Relaxed point defects in TlSbGe3Te5 (Cm)

Each is one defect in a periodic cell, named by the atoms that it adds and removes. Nearby atoms may have rearranged, and its site needn't be the most stable one. Unless it was free, the lattice is the bulk crystal's, which may come from another functional.

One interstitial Ge atom (Ge16Sb5Te25Tl5, charge -4), loosely relaxed in r2SCAN:
51
Lattice="-5.9867 0 9.4004 -7.6618 10.6607 -0.1201 -7.6618 -10.6607 -0.1201" pbc="T T T"
Tl -7.669 -2.18 -0.109
Tl -7.717 2.186 -0.096
Tl -0.092 0.087 0.031
Tl -7.644 6.254 0.062
Te -9.846 -4.446 0.838
Te -9.933 -0.027 0.756
Te -2.395 2.228 0.909
Te -2.417 -2.087 1.045
Te -10.111 4.197 1.14
Sb -12.013 2.024 1.668
Sb -11.824 -2.555 1.835
Sb -12.574 -5.365 1.948
Sb -4.123 0.108 1.879
Sb -12.128 6.403 2.063
Te -14.052 4.165 2.702
Te -14.18 -0.312 2.822
Te -6.363 -2.061 2.964
Te -6.889 2.137 3.044
Te -7.388 6.359 3.248
Ge -15.993 1.816 3.66
Ge -8.885 4.191 3.844
Ge -8.296 -4.35 3.884
Ge -16.526 -1.949 3.918
Ge -8.698 0.116 3.908
Te -10.672 -10.442 4.602
Ge -12.282 -5.849 4.564
Te -10.373 -2.479 4.623
Te -10.882 1.767 4.634
Te -10.899 6.429 4.732
Te -9.767 -6.531 4.836
Ge -12.913 -0.076 5.449
Ge -5.646 2.608 5.48
Ge -5.468 -2.092 5.627
Ge -12.8 4.275 5.557
Ge -12.54 -3.681 5.796
Te -14.733 1.912 6.197
Te -14.697 6.355 6.281
Te -7.504 -0.126 6.449
Te -15.349 -2.102 6.465
Te -7.651 4.165 6.536
Ge -17.182 -4.194 7.526
Ge -9.443 2.192 7.531
Ge -17.119 4.148 7.482
Ge -9.444 -1.956 7.571
Ge -17.029 -0.152 7.552
Te -11.382 4.207 8.005
Te -11.232 -4.436 8.093
Te -18.982 2.122 8.147
Te -11.381 -0.129 8.241
Te -18.978 -2.204 8.322
Tl -13.54 -6.465 9.164

One interstitial Ge atom (Ge16Sb5Te25Tl5, charge +3, atomic moments summing to 0.6 μB), loosely relaxed in r2SCAN:
51
Lattice="-5.9867 0 9.4004 -7.6618 10.6607 -0.1201 -7.6618 -10.6607 -0.1201" pbc="T T T"
Tl -7.69 -2.094 -0.094
Tl -7.679 2.086 -0.094
Tl -15.27 -0.005 -0.046
Te -10.003 -4.197 0.971
Te -2.284 -2.157 1.037
Te -10.099 -0.007 0.978
Te -9.993 4.205 0.952
Te -2.276 2.135 1.054
Sb -11.817 -6.317 1.804
Sb -12.187 -2.207 1.84
Sb -12.201 2.211 1.836
Sb -11.857 6.316 1.757
Sb -4.212 -0.01 1.868
Te -14.053 -4.346 2.783
Te -14.101 4.293 2.757
Te -6.271 -2.207 2.923
Te -14.068 -0.009 2.878
Te -6.23 2.164 2.924
Ge -9.777 0.033 3.642
Ge -8.758 -8.495 3.903
Ge -8.832 -4.238 3.892
Ge -7.353 -0.013 3.916
Ge -8.867 4.275 3.894
Ge -8.768 8.535 3.935
Te -18.141 -0.005 4.606
Te -10.503 -6.401 4.705
Te -10.768 -2.243 4.715
Te -10.489 6.384 4.722
Te -10.822 2.263 4.765
Ge -13.241 4.245 5.447
Ge -13.232 -4.259 5.45
Ge -13.251 0.033 5.57
Ge -5.324 -2.28 5.714
Ge -5.31 2.276 5.688
Te -14.931 -2.161 6.267
Te -14.953 2.151 6.288
Te -7.256 -4.258 6.388
Te -7.241 4.226 6.354
Te -6.92 -0.033 6.522
Ge -17.326 0.023 7.427
Ge -17.149 4.276 7.546
Ge -9.511 6.42 7.61
Ge -9.449 -2.163 7.728
Ge -9.49 2.178 7.699
Te -18.966 -2.19 8.142
Te -18.963 2.153 8.172
Te -11.207 4.248 8.344
Te -11.194 -4.281 8.385
Te -11.209 -0.024 8.363
Tl -13.746 -6.316 9.254
Tl -13.702 6.308 9.278

One interstitial Ge atom (Ge16Sb5Te25Tl5, charge +1, atomic moments summing to 0.5 μB), relaxed in r2SCAN:
51
Lattice="-5.9867 0 9.4004 -7.6618 10.6607 -0.1201 -7.6618 -10.6607 -0.1201" pbc="T T T"
Tl -7.7 -6.387 -0.091
Tl -7.715 -2.069 -0.103
Tl -7.705 10.606 -0.107
Te -10.208 4.305 0.798
Te -9.949 -4.248 0.919
Te -9.943 0.069 0.949
Te -2.273 -2.182 1.035
Te -2.266 2.111 1.026
Sb -11.809 -6.419 1.786
Sb -11.905 -2.053 1.847
Sb -4.437 -4.262 1.936
Sb -4.217 -0.107 1.94
Sb -12.045 2.121 1.864
Ge -7.601 4.231 2.065
Te -14.014 -0.035 2.772
Te -14.034 4.265 2.779
Te -13.914 -4.134 2.865
Te -6.391 -2.103 2.914
Te -6.222 1.99 2.997
Ge -8.759 -4.262 3.85
Ge -8.822 -8.538 3.86
Ge -8.725 -0.039 3.892
Ge -8.801 8.542 3.905
Ge -9.002 4.29 4.251
Te -10.504 -6.405 4.616
Te -18.186 -0.013 4.578
Te -10.456 -2.148 4.694
Te -10.56 2.043 4.727
Te -10.68 6.502 4.757
Ge -13.188 0.008 5.472
Ge -13.142 4.287 5.462
Ge -13.157 -4.198 5.552
Ge -5.475 -2.163 5.56
Ge -5.462 2.073 5.673
Te -14.89 2.135 6.196
Te -7.225 -4.292 6.348
Te -14.922 -2.121 6.261
Te -7.185 4.257 6.348
Te -7.246 -0.015 6.408
Ge -9.579 -6.362 7.637
Ge -17.193 -4.232 7.555
Ge -17.167 0.047 7.601
Ge -9.436 2.089 7.648
Ge -9.458 -2.102 7.66
Te -18.886 -2.13 8.247
Te -18.938 2.089 8.245
Te -11.263 -4.23 8.312
Te -11.194 -0.013 8.34
Te -11.179 4.22 8.3
Tl -13.629 2.102 9.183
Tl -13.664 6.425 9.206

One interstitial Ge atom (Ge16Sb5Te25Tl5, charge -1, atomic moments summing to 0.6 μB), relaxed in r2SCAN:
51
Lattice="-5.9867 0 9.4004 -7.6618 10.6607 -0.1201 -7.6618 -10.6607 -0.1201" pbc="T T T"
Tl -7.728 -10.551 -0.109
Tl -7.739 -2.252 -0.104
Tl -7.703 2.181 -0.063
Tl -7.746 6.453 -0.019
Te -10.16 -4.39 0.936
Te -10.017 -0.099 0.874
Te -2.39 -2.014 1.01
Te -2.546 2.274 1.138
Te -9.941 4.269 1.115
Sb -12.048 -2.148 1.731
Sb -12.037 2.134 1.791
Sb -4.573 4.166 1.915
Sb -11.967 6.432 1.876
Sb -4.378 0.006 1.972
Te -13.965 4.257 2.704
Te -14.013 -0.019 2.769
Te -6.328 -2.121 2.912
Te -6.681 1.922 3.004
Te -6.749 6.518 3.082
Ge -16.137 2 3.683
Ge -8.555 -4.11 3.889
Ge -8.67 8.465 3.914
Ge -8.796 -0.027 3.962
Ge -8.81 4.373 3.973
Ge -12.116 -6.453 4.495
Te -10.657 -10.376 4.65
Te -10.608 6.472 4.649
Te -10.683 -2.411 4.686
Te -10.644 2.013 4.687
Te -9.618 -6.415 5.006
Ge -5.225 1.954 5.437
Ge -13.088 -4.316 5.506
Ge -13.01 -0.025 5.512
Ge -12.963 4.27 5.459
Ge -5.53 -2.018 5.657
Te -14.681 2.072 6.217
Te -14.712 6.435 6.226
Te -15.171 -2.01 6.368
Te -7.531 -0.186 6.461
Te -7.581 4.375 6.572
Ge -17.034 -4.328 7.477
Ge -9.589 -2.012 7.547
Ge -17.121 -0.102 7.521
Ge -9.657 2.273 7.492
Ge -17.179 4.313 7.795
Te -11.441 4.304 8.013
Te -19.057 -2.039 8.226
Te -11.41 -0.03 8.241
Te -18.939 2.191 8.159
Te -11.357 -4.361 8.266
Tl -13.701 -6.443 9.264

One interstitial Ge atom (Ge16Sb5Te25Tl5, charge -3, atomic moments summing to 0.6 μB), relaxed in r2SCAN:
51
Lattice="-5.9867 0 9.4004 -7.6618 10.6607 -0.1201 -7.6618 -10.6607 -0.1201" pbc="T T T"
Tl -7.773 -10.532 -0.081
Tl -7.631 -2.191 -0.109
Tl -7.711 2.187 -0.086
Tl -7.721 6.295 0.05
Te -9.855 -4.394 0.783
Te -9.933 -0.073 0.763
Te -2.45 2.263 0.92
Te -2.419 -2.065 1.048
Te -10.089 4.163 1.128
Sb -12.03 2.027 1.703
Sb -11.771 -2.529 1.867
Sb -4.161 0.135 1.9
Sb -12.63 -5.421 2.029
Sb -12.086 6.41 2.055
Te -14.037 4.153 2.671
Te -14.159 -0.308 2.807
Te -6.342 -2.081 2.947
Te -6.849 2.101 3.038
Te -7.38 6.333 3.248
Ge -16.001 1.864 3.661
Ge -8.923 4.146 3.815
Ge -8.277 -4.334 3.853
Ge -16.514 -1.878 3.913
Ge -8.683 0.091 3.89
Te -10.66 -10.441 4.6
Ge -12.267 -5.897 4.61
Te -10.354 -2.491 4.609
Te -10.856 1.741 4.646
Te -10.834 6.387 4.692
Te -9.749 -6.514 4.835
Ge -12.995 -0.095 5.439
Ge -5.679 2.569 5.53
Ge -12.783 4.291 5.537
Ge -5.473 -2.055 5.631
Ge -12.509 -3.706 5.79
Te -14.739 1.916 6.187
Te -14.672 6.354 6.237
Te -15.339 -2.087 6.444
Te -7.482 -0.168 6.443
Te -7.668 4.16 6.503
Ge -17.195 -4.16 7.544
Ge -17.047 -0.18 7.54
Ge -9.49 2.235 7.543
Ge -17.099 4.142 7.515
Ge -9.438 -1.963 7.647
Te -11.4 4.24 8.004
Te -11.227 -4.444 8.1
Te -11.364 -0.108 8.234
Te -18.985 2.131 8.157
Te -19.006 -2.195 8.302
Tl -13.571 -6.483 9.169

One interstitial Sb atom (Ge15Sb6Te25Tl5, charge +1), loosely relaxed in r2SCAN:
51
Lattice="-5.9867 0 9.4004 -7.6618 10.6607 -0.1201 -7.6618 -10.6607 -0.1201" pbc="T T T"
Tl -7.689 -10.632 -0.063
Tl -7.685 -2.227 -0.086
Tl -7.667 -6.443 -0.033
Tl -7.649 2.012 -0.024
Tl -7.737 6.387 0.015
Te -10.085 -4.311 0.84
Te -9.966 -0.056 0.853
Te -2.329 2.132 0.995
Te -9.946 4.139 0.993
Te -2.317 -2.087 1.099
Sb -11.919 -2.21 1.682
Sb -11.976 -6.451 1.915
Sb -12.014 2.04 1.864
Sb -4.256 -0.021 1.974
Sb -11.915 6.341 2.067
Te -13.949 4.206 2.826
Te -13.901 -4.254 2.861
Te -6.223 -2.169 2.927
Te -14.149 -0.077 2.87
Te -6.387 2.158 3.008
Ge -16.189 1.898 3.745
Ge -8.363 -4.268 3.819
Ge -8.704 0.047 3.86
Ge -8.843 4.1 4.008
Ge -8.899 8.578 3.956
Te -10.196 -6.343 4.435
Te -18.226 0.033 4.516
Te -10.193 -2.276 4.561
Te -10.581 1.973 4.667
Te -10.618 6.33 4.729
Ge -12.933 -2.973 5.116
Ge -5.424 -2.129 5.618
Ge -13.37 -0.212 5.602
Ge -13.085 4.193 5.568
Ge -5.766 2.208 5.754
Sb -12.396 -5.439 6.096
Te -14.769 6.34 6.249
Te -14.952 2.103 6.324
Te -7.263 -0.073 6.371
Te -15.331 -2.023 6.475
Te -7.703 4.101 6.558
Ge -9.458 -2.061 7.636
Ge -17.146 -0.019 7.619
Ge -9.595 2.154 7.725
Ge -9.642 6.325 7.747
Ge -16.98 4.141 7.772
Te -18.996 -2.147 8.256
Te -11.325 -0.158 8.28
Te -18.938 2.17 8.308
Te -11.057 -4.296 8.389
Te -11.393 4.194 8.368

One interstitial Sb atom (Ge15Sb6Te25Tl5, charge +3), relaxed in r2SCAN:
51
Lattice="-5.9867 0 9.4004 -7.6618 10.6607 -0.1201 -7.6618 -10.6607 -0.1201" pbc="T T T"
Tl -7.641 -2.167 -0.081
Tl -15.35 -0.016 -0.08
Tl -7.797 6.463 -0.059
Te -10.024 -4.242 0.817
Te -10.003 -0.072 0.926
Te -10.045 4.293 0.908
Te -2.445 -2.025 1.046
Te -2.401 2.155 0.951
Sb -11.799 -6.359 1.524
Sb -11.934 6.417 1.841
Sb -12.059 -2.082 1.875
Sb -4.489 -0.013 2.035
Sb -11.936 2.115 2.058
Te -14.017 4.196 2.728
Te -13.98 -0.019 2.829
Te -14.28 -4.169 2.876
Te -6.371 -2.118 2.926
Te -6.68 2.118 2.885
Ge -16.133 2.155 3.692
Ge -8.514 8.362 3.837
Ge -8.729 -4.131 3.885
Ge -8.514 0.166 3.874
Ge -8.977 4.325 3.875
Te -10.122 -6.433 4.548
Te -10.623 -10.56 4.608
Te -10.713 -2.227 4.611
Te -10.613 6.476 4.568
Te -10.57 2.069 4.661
Sb -13.191 -6.88 4.885
Ge -12.952 -3.892 5.442
Ge -13.191 4.284 5.434
Ge -5.405 -2.218 5.59
Ge -13.075 0.036 5.575
Ge -12.495 -9.247 5.951
Te -14.858 2.123 6.208
Te -7.233 -4.27 6.319
Te -14.907 -2.08 6.276
Te -7.102 -0.052 6.402
Te -7.817 4.377 6.547
Ge -9.483 -6.324 7.568
Ge -17.217 -4.112 7.581
Ge -17.1 -0.07 7.708
Ge -9.568 2.19 7.664
Ge -9.587 -2.077 7.778
Te -11.266 -4.292 8.19
Te -19.038 -2.058 8.187
Te -18.891 2.063 8.16
Te -11.411 -0.046 8.317
Te -11.317 4.303 8.283
Tl -13.669 -6.391 9.21
Tl -13.758 2.178 9.264

One interstitial Sb atom (Ge15Sb6Te25Tl5, charge +5), relaxed in r2SCAN:
51
Lattice="-5.9867 0 9.4004 -7.6618 10.6607 -0.1201 -7.6618 -10.6607 -0.1201" pbc="T T T"
Tl -7.674 -6.332 -0.068
Tl -7.69 6.392 -0.064
Tl -7.666 10.613 -0.069
Tl -7.647 -2.143 -0.04
Te -10.021 -4.25 0.879
Te -9.954 -0.032 0.964
Te -2.329 2.122 1
Te -10.004 4.303 0.983
Te -2.418 -2.116 1.076
Sb -11.847 -6.418 1.749
Sb -11.965 -2.15 1.915
Sb -4.323 0.04 1.928
Sb -11.943 6.464 1.914
Sb -11.884 2.103 2.109
Te -14.074 -4.261 2.823
Te -13.988 -0.021 2.81
Te -6.504 2.164 2.763
Te -14.002 4.161 2.818
Te -6.394 -2.133 2.966
Ge -15.988 2.196 3.613
Ge -16.004 -2.388 3.724
Ge -8.466 -3.975 3.922
Ge -8.829 -0.043 3.881
Ge -8.922 4.34 3.9
Te -10.153 -6.305 4.425
Te -18.16 -0.144 4.428
Te -10.56 6.456 4.625
Te -10.458 -2.174 4.664
Te -10.567 2.101 4.748
Ge -6.414 2.153 5.376
Ge -13.116 -4.288 5.519
Ge -13.081 -0.021 5.523
Ge -13.109 4.238 5.513
Ge -5.378 -2.13 5.621
Sb -11.486 -8.491 5.712
Te -14.825 2.073 6.219
Te -14.807 -2.196 6.261
Te -7.173 -4.279 6.363
Te -7.384 -0.086 6.385
Te -7.464 4.353 6.412
Ge -17.182 -4.212 7.666
Ge -9.571 -2.096 7.774
Ge -17.034 -0.1 7.785
Ge -9.555 2.165 7.76
Ge -17.014 4.423 7.759
Te -11.237 -4.278 8.302
Te -18.907 -2.131 8.266
Te -11.314 0.004 8.31
Te -11.265 4.27 8.331
Te -18.758 2.096 8.423
Tl -13.76 2.184 9.229

One interstitial Sb atom (Ge15Sb6Te25Tl5, charge -1), relaxed in r2SCAN:
51
Lattice="-5.9867 0 9.4004 -7.6618 10.6607 -0.1201 -7.6618 -10.6607 -0.1201" pbc="T T T"
Tl -7.732 -10.528 -0.094
Tl -7.772 -2.225 -0.103
Tl -7.721 2.198 -0.051
Tl -7.761 6.443 -0.018
Te -10.145 -4.384 0.887
Te -10.024 -0.094 0.891
Te -2.401 -2.01 1.001
Te -2.595 2.277 1.082
Te -9.937 4.27 1.179
Sb -12.002 -2.141 1.75
Sb -12.047 2.13 1.781
Sb -4.595 4.204 1.768
Sb -11.979 6.451 1.876
Sb -4.394 0.03 1.998
Te -13.991 -0.04 2.74
Te -13.998 4.254 2.674
Te -6.337 -2.117 2.907
Te -6.672 1.898 3.044
Te -6.798 6.533 3.095
Ge -16.051 1.965 3.67
Ge -8.475 -4.119 3.875
Ge -8.786 4.472 3.946
Ge -8.703 8.492 3.921
Ge -8.811 -0.09 3.95
Sb -12.121 -6.454 4.504
Te -10.624 -10.411 4.642
Te -10.623 6.504 4.647
Te -10.647 -2.421 4.672
Te -10.665 1.953 4.658
Te -9.463 -6.448 5.062
Ge -12.896 4.246 5.409
Ge -12.845 0.009 5.457
Ge -5.239 1.76 5.531
Ge -13.297 -4.181 5.611
Ge -5.516 -2.012 5.67
Te -14.6 2.024 6.158
Te -14.659 6.422 6.201
Te -15.227 -2.014 6.38
Te -7.569 -0.251 6.479
Te -7.554 4.413 6.56
Ge -17.035 -4.293 7.45
Ge -9.704 2.244 7.484
Ge -9.594 -2.028 7.574
Ge -17.167 -0.085 7.553
Te -11.465 4.29 7.941
Ge -17.178 4.375 7.88
Te -19.103 -2.012 8.24
Te -11.419 -0.024 8.224
Te -18.924 2.201 8.173
Te -11.415 -4.342 8.336
Tl -13.705 -6.467 9.278

One interstitial Sb atom (Ge15Sb6Te25Tl5, charge -3), relaxed in r2SCAN:
51
Lattice="-5.9867 0 9.4004 -7.6618 10.6607 -0.1201 -7.6618 -10.6607 -0.1201" pbc="T T T"
Tl -7.793 -2.32 -0.053
Tl -7.584 2.129 -0.053
Tl -0.168 0.134 0.028
Tl -7.533 6.241 -0.034
Te -10.187 -4.412 0.806
Te -2.233 -2.234 0.85
Te -10.009 -0.008 0.802
Te -2.538 2.25 0.934
Te -9.868 4.21 1.066
Sb -11.777 -2.153 1.582
Sb -4.154 -0.012 1.759
Sb -12.038 2.167 1.815
Sb -11.903 6.398 1.818
Sb -5.764 4.032 2.451
Te -13.985 0.043 2.727
Te -14.028 4.261 2.686
Te -6.213 -2.207 2.828
Te -6.51 1.363 3.013
Te -14.573 -3.598 3.084
Ge -8.196 4.646 3.624
Ge -15.97 2.119 3.689
Ge -8.329 -4.248 3.836
Ge -16.578 -1.937 4.022
Ge -8.975 -0.131 4.046
Te -10.593 -2.49 4.575
Te -10.743 1.947 4.64
Te -10.708 -10.232 4.745
Te -10.763 6.628 4.672
Te -9.75 -6.389 4.823
Sb -12.594 -6.312 5.016
Ge -12.832 0.13 5.343
Ge -13.06 -3.602 5.503
Ge -5.164 -2.221 5.495
Ge -12.818 4.281 5.569
Ge -5.299 1.68 5.841
Te -14.604 2.094 6.19
Te -14.635 6.43 6.225
Te -15.372 -1.962 6.513
Te -7.674 -0.238 6.472
Te -7.684 4.32 6.545
Ge -17.264 -0.05 7.446
Ge -9.46 2.084 7.552
Ge -17.119 4.288 7.627
Ge -9.483 6.374 7.601
Ge -9.478 -2.099 7.66
Te -11.397 4.186 7.999
Te -19.092 -2.056 8.169
Te -11.398 -8.409 8.288
Te -11.31 -4.403 8.251
Te -11.363 -0.116 8.333
Tl -13.752 -6.393 9.244

One interstitial Sb atom (Ge15Sb6Te25Tl5, charge +2, atomic moments summing to 0.6 μB), loosely relaxed in r2SCAN:
51
Lattice="-5.9867 0 9.4004 -7.6618 10.6607 -0.1201 -7.6618 -10.6607 -0.1201" pbc="T T T"
Tl -7.66 -2.233 -0.119
Tl -7.674 -6.465 0.04
Tl -7.654 2.032 -0.023
Tl -7.742 6.391 0.015
Tl -0.04 0 0.05
Te -9.976 -0.07 0.837
Te -10.061 -4.29 0.865
Te -2.345 2.134 1.023
Te -9.953 4.135 0.992
Te -2.337 -2.106 1.066
Sb -11.895 -2.207 1.688
Sb -11.982 -6.453 1.926
Sb -11.993 2.052 1.891
Sb -4.269 -0.029 2.002
Sb -11.917 6.331 2.077
Te -13.924 4.195 2.845
Te -13.947 -4.265 2.861
Te -6.251 -2.197 2.901
Te -14.168 -0.045 2.866
Te -6.372 2.137 2.993
Ge -8.412 -4.266 3.846
Ge -8.67 0.037 3.85
Ge -16.18 1.895 3.759
Ge -8.889 8.578 3.934
Ge -8.798 4.126 3.982
Te -10.244 -6.367 4.485
Te -18.227 0.027 4.497
Te -10.205 -2.257 4.559
Te -10.544 1.999 4.624
Te -10.588 6.322 4.73
Ge -12.996 -2.872 5.051
Ge -5.436 -2.173 5.616
Ge -13.371 -0.116 5.599
Ge -13.062 4.205 5.58
Ge -5.676 2.084 5.726
Sb -12.467 -5.314 6.05
Te -14.772 6.335 6.246
Te -14.963 2.13 6.326
Te -15.329 -1.99 6.442
Te -7.266 -0.112 6.357
Te -7.585 3.988 6.563
Ge -17.173 -0.002 7.64
Ge -9.492 -2.075 7.668
Ge -9.606 6.343 7.742
Ge -9.581 2.148 7.816
Ge -17.012 4.128 7.781
Te -18.976 -2.165 8.242
Te -11.32 -0.125 8.272
Te -18.966 2.184 8.28
Te -11.104 -4.338 8.399
Te -11.363 4.207 8.375

One interstitial Sb atom (Ge15Sb6Te25Tl5, charge +4, atomic moments summing to 0.6 μB), relaxed in r2SCAN:
51
Lattice="-5.9867 0 9.4004 -7.6618 10.6607 -0.1201 -7.6618 -10.6607 -0.1201" pbc="T T T"
Tl -7.679 -6.35 -0.064
Tl -7.673 -2.153 -0.052
Tl -7.707 6.424 -0.057
Tl -7.68 10.633 -0.079
Te -10.032 -4.268 0.873
Te -2.4 -2.094 1.03
Te -9.949 -0.036 0.988
Te -2.343 2.138 0.989
Te -9.975 4.307 0.992
Sb -11.884 -6.403 1.787
Sb -11.965 -2.152 1.919
Sb -4.323 0.019 1.936
Sb -11.928 6.467 1.905
Sb -11.9 2.129 2.125
Te -14.051 -4.265 2.815
Te -13.995 -0.01 2.792
Te -6.477 2.152 2.799
Te -13.976 4.2 2.811
Te -6.351 -2.125 2.929
Ge -16.009 2.195 3.595
Ge -16.087 -2.383 3.726
Ge -8.489 -3.98 3.885
Ge -8.837 -0.025 3.894
Ge -8.893 4.298 3.912
Te -18.061 -0.184 4.328
Te -10.186 -6.256 4.387
Te -10.539 6.417 4.633
Te -10.473 -2.163 4.659
Te -10.55 2.097 4.769
Ge -6.32 2.145 5.418
Ge -13.144 -4.29 5.509
Ge -13.116 -0.023 5.514
Ge -13.103 4.254 5.517
Ge -5.374 -2.134 5.593
Sb -11.386 -8.527 5.751
Te -14.847 -2.192 6.245
Te -14.846 2.092 6.201
Te -7.159 -4.264 6.346
Te -7.365 -0.097 6.371
Te -7.457 4.334 6.422
Ge -17.198 -4.227 7.658
Ge -9.583 -2.098 7.755
Ge -17.056 -0.068 7.833
Ge -9.575 2.17 7.77
Ge -17.029 4.393 7.789
Te -11.235 -4.286 8.324
Te -18.911 -2.129 8.263
Te -11.326 -0.008 8.302
Te -11.289 4.272 8.329
Te -18.774 2.114 8.515
Tl -13.764 2.163 9.24

One interstitial Sb atom (Ge15Sb6Te25Tl5, charge -2, atomic moments summing to 0.6 μB), loosely relaxed in r2SCAN:
51
Lattice="-5.9867 0 9.4004 -7.6618 10.6607 -0.1201 -7.6618 -10.6607 -0.1201" pbc="T T T"
Tl -7.595 2.157 -0.061
Tl -7.799 -2.288 -0.034
Tl -7.547 6.237 -0.048
Tl -0.182 0.133 0.054
Te -10.182 -4.4 0.798
Te -10.021 0.001 0.828
Te -2.218 -2.237 0.877
Te -2.54 2.272 0.945
Te -9.897 4.21 1.048
Sb -11.786 -2.155 1.61
Sb -4.161 -0.018 1.738
Sb -12.039 2.157 1.83
Sb -11.909 6.394 1.858
Sb -5.82 4.056 2.453
Te -13.977 0.026 2.731
Te -14.049 4.25 2.695
Te -6.227 -2.217 2.847
Te -6.521 1.361 2.965
Te -14.556 -3.613 3.063
Ge -15.954 2.099 3.689
Ge -8.217 4.67 3.655
Ge -8.337 -4.244 3.852
Ge -16.568 -1.977 4.03
Ge -8.98 -0.108 4.01
Te -10.585 -2.444 4.568
Te -10.74 1.948 4.632
Te -10.674 -10.339 4.706
Te -10.746 6.606 4.656
Te -9.775 -6.426 4.787
Sb -12.637 -6.361 5.038
Ge -12.847 0.132 5.35
Ge -13.08 -3.617 5.512
Ge -5.176 -2.223 5.514
Ge -12.843 4.274 5.561
Ge -5.273 1.578 5.712
Te -14.615 2.102 6.197
Te -14.653 6.409 6.238
Te -15.325 -1.939 6.518
Te -7.551 -0.2 6.468
Te -7.695 4.38 6.557
Ge -17.15 -4.253 7.502
Ge -17.262 -0.052 7.476
Ge -9.458 2.143 7.569
Ge -17.157 4.272 7.609
Ge -9.454 -2.101 7.712
Te -11.38 4.21 7.987
Te -11.27 -4.342 8.228
Te -19.09 -2.049 8.191
Te -11.417 -8.444 8.268
Te -11.312 -0.094 8.317
Tl -13.73 -6.39 9.238

One interstitial Te atom (Ge15Sb5Te26Tl5, charge +2), loosely relaxed in r2SCAN:
51
Lattice="-5.9867 0 9.4004 -7.6618 10.6607 -0.1201 -7.6618 -10.6607 -0.1201" pbc="T T T"
Tl -7.85 -6.435 -0.081
Tl -7.757 2.189 -0.054
Tl -7.786 6.354 -0.067
Tl -7.823 -2.084 -0.044
Tl -0.124 0.031 0.057
Te -10.089 0.019 0.894
Te -10.143 4.284 0.923
Te -10.024 -4.245 0.963
Te -2.357 -2.156 1.11
Te -2.412 2.115 1.064
Sb -12.086 -2.183 1.84
Sb -12.028 -6.37 1.917
Sb -11.93 2.113 1.876
Sb -4.452 -4.209 1.995
Sb -4.391 -0.028 2.051
Te -14.04 -4.292 2.794
Te -14.084 -0.117 2.811
Te -6.392 2.095 2.902
Te -6.491 -6.32 2.952
Te -6.445 -2.123 2.952
Ge -8.749 -4.374 3.809
Ge -8.623 -0.087 3.807
Ge -8.754 4.322 3.87
Ge -8.855 8.593 3.879
Ge -8.946 -8.518 4.03
Te -10.31 2.071 4.464
Te -10.605 -6.355 4.627
Te -10.574 -2.108 4.598
Te -18.295 -0.074 4.572
Te -10.624 6.317 4.676
Ge -12.932 -0.597 5.238
Ge -13.086 4.817 5.304
Ge -13.213 -4.346 5.488
Ge -5.571 2.12 5.614
Ge -5.555 -2.059 5.675
Te -13.068 2.081 5.972
Te -14.91 -2.204 6.224
Te -7.299 4.225 6.343
Te -7.373 -4.17 6.415
Te -7.311 0.01 6.379
Te -15.73 2.34 6.552
Ge -17.315 -0.005 7.643
Ge -17.248 -4.221 7.708
Ge -9.702 -6.254 7.876
Ge -9.567 -2.134 7.893
Ge -9.541 2.155 7.896
Te -19.028 2.142 8.243
Te -19.095 -2.203 8.262
Te -11.252 4.327 8.437
Te -11.476 -4.161 8.491
Te -11.268 -0.075 8.468

One interstitial Te atom (Ge15Sb5Te26Tl5, charge +4), loosely relaxed in r2SCAN:
51
Lattice="-5.9867 0 9.4004 -7.6618 10.6607 -0.1201 -7.6618 -10.6607 -0.1201" pbc="T T T"
Tl -15.373 -0.02 -0.07
Tl -7.773 6.442 -0.072
Te -9.999 -4.216 0.818
Te -9.975 -0.044 0.95
Te -10.014 4.321 0.887
Te -2.418 -2.036 1.047
Te -2.352 2.186 0.973
Sb -11.81 -6.369 1.6
Sb -4.319 -4.248 1.91
Sb -12.002 -2.097 1.935
Sb -4.421 0.012 2.001
Sb -11.967 2.098 2.053
Te -13.996 4.214 2.739
Te -14.265 -4.118 2.846
Te -13.946 0 2.826
Te -6.513 2.235 2.765
Te -6.355 -2.097 2.88
Ge -16.172 2.193 3.677
Ge -8.972 4.336 3.744
Ge -8.585 -4.148 3.839
Ge -8.711 -0.018 3.834
Ge -8.64 8.349 3.798
Te -10.132 -6.378 4.512
Te -10.622 6.446 4.508
Te -10.577 -10.532 4.554
Te -10.458 -2.157 4.575
Te -10.545 2.099 4.669
Te -13.177 -7.18 5.016
Ge -13.145 4.256 5.435
Ge -13.458 -4.09 5.554
Ge -5.427 -2.262 5.554
Ge -13.122 0.017 5.576
Ge -4.836 1.158 6.219
Te -14.836 2.135 6.212
Te -7.215 -4.302 6.309
Te -15.085 -1.975 6.285
Te -7.178 -0.186 6.404
Te -7.773 4.658 6.487
Ge -9.538 -6.298 7.59
Ge -17.208 -4.094 7.672
Ge -9.575 2.173 7.695
Ge -9.535 -2.078 7.771
Ge -17.103 -0.021 7.759
Te -11.27 -4.261 8.211
Te -18.99 -2.039 8.22
Te -18.908 2.106 8.223
Te -11.308 0.009 8.29
Te -11.269 4.307 8.332
Tl -13.678 -6.359 9.232
Tl -13.754 2.209 9.241
Tl -13.652 -2.112 9.261
